Relaxed crystal structures

MnPt3Sb8 (R-3), relaxed in r2SCAN:
{"group": "R-3", "cell": {"a": 9.256, "c": 11.262}, "sites": [["Mn", "3a", 0, 0, 0], ["Pt", "9e", 0.5, 0, 0], ["Sb", "6c", 0, 0, 0.3747], ["Sb", "18f", -0.0004, 0.2522, 0.1248]]}

Mn4Pt4B (P4/mmm), relaxed in r2SCAN:
{"group": "P4/mmm", "cell": {"a": 4.105, "c": 7.434}, "sites": [["B", "1a", 0, 0, 0], ["Mn", "2f", 0, 0.5, 0], ["Mn", "2e", 0, 0.5, 0.5], ["Pt", "2g", 0, 0, 0.2722], ["Pt", "2h", 0.5, 0.5, 0.2555]]}

Mn3Pt5Zn2 (P4/m), relaxed in r2SCAN:
{"group": "P4/m", "cell": {"a": 8.987, "c": 3.592}, "sites": [["Mn", "4j", 0.2014, 0.0985, 0], ["Mn", "2e", 0, 0.5, 0], ["Zn", "4j", 0.3006, 0.4001, 0], ["Pt", "1b", 0, 0, 0.5], ["Pt", "1d", 0.5, 0.5, 0.5], ["Pt", "4k", 0.1006, 0.3003, 0.5], ["Pt", "4k", 0.4003, 0.2006, 0.5]]}

Mn3Pt5Cu2 (P4/m), relaxed in r2SCAN:
{"group": "P4/m", "cell": {"a": 8.822, "c": 3.652}, "sites": [["Mn", "4j", 0.2038, 0.1033, 0], ["Mn", "2e", 0, 0.5, 0], ["Cu", "4j", 0.3053, 0.403, 0], ["Pt", "1b", 0, 0, 0.5], ["Pt", "1d", 0.5, 0.5, 0.5], ["Pt", "4k", 0.1022, 0.3012, 0.5], ["Pt", "4k", 0.4011, 0.2025, 0.5]]}

Mn3PtGe (P213), relaxed in r2SCAN:
{"group": "P2_13", "cell": {"a": 6.737}, "sites": [["Mn", "12b", 0.1144, 0.2072, 0.4516], ["Pt", "4a", 0.6877, 0.6877, 0.6877], ["Ge", "4a", 0.0639, 0.0639, 0.0639]]}

Mn3PtZn (P212121), relaxed in r2SCAN:
{"group": "P2_12_12_1", "cell": {"a": 6.681, "b": 6.699, "c": 6.706}, "sites": [["Mn", "4a", 0.0543, 0.1425, 0.2965], ["Mn", "4a", 0.1202, 0.7981, 0.5446], ["Mn", "4a", 0.1953, 0.5436, 0.8893], ["Pt", "4a", 0.1892, 0.1853, 0.6926], ["Zn", "4a", 0.0588, 0.9382, 0.9398]]}

Mn3PtBe (P212121), relaxed in r2SCAN:
{"group": "P2_12_12_1", "cell": {"a": 6.446, "b": 6.461, "c": 6.487}, "sites": [["Mn", "4a", 0.0407, 0.133, 0.2959], ["Mn", "4a", 0.1058, 0.805, 0.5423], ["Mn", "4a", 0.2072, 0.5461, 0.8565], ["Pt", "4a", 0.0727, 0.932, 0.938], ["Be", "4a", 0.1799, 0.1817, 0.682]]}

LiMn3Pt (P212121), relaxed in r2SCAN:
{"group": "P2_12_12_1", "cell": {"a": 6.611, "b": 6.624, "c": 6.677}, "sites": [["Li", "4a", 0.0656, 0.0649, 0.0624], ["Mn", "4a", 0.0392, 0.8919, 0.6936], ["Mn", "4a", 0.1443, 0.205, 0.4449], ["Mn", "4a", 0.1996, 0.4546, 0.1222], ["Pt", "4a", 0.1831, 0.8104, 0.312]]}

Mg2Mn3Pt5 (P4/m), relaxed in r2SCAN:
{"group": "P4/m", "cell": {"a": 9.12, "c": 3.615}, "sites": [["Mn", "4j", 0.199, 0.0965, 0], ["Mn", "2e", 0, 0.5, 0], ["Mg", "4j", 0.2978, 0.3981, 0], ["Pt", "1b", 0, 0, 0.5], ["Pt", "1d", 0.5, 0.5, 0.5], ["Pt", "4k", 0.0982, 0.2979, 0.5], ["Pt", "4k", 0.3986, 0.1954, 0.5]]}

Mn3PtBe (I4mm), relaxed in r2SCAN:
{"group": "I4mm", "cell": {"a": 2.964, "c": 15.222}, "sites": [["Pt", "2a", 0, 0, 0], ["Be", "2a", 0, 0, 0.204], ["Mn", "2a", 0, 0, 0.3905], ["Mn", "2a", 0, 0, 0.6105], ["Mn", "2a", 0, 0, 0.7889]]}

Mn3PtBe (R3m), relaxed in r2SCAN:
{"group": "R3m", "cell": {"a": 4.173, "c": 12.987}, "sites": [["Pt", "3a", 0, 0, 0], ["Mn", "3a", 0, 0, 0.2038], ["Be", "3a", 0, 0, 0.3863], ["Mn", "3a", 0, 0, 0.579], ["Mn", "3a", 0, 0, 0.7788]]}
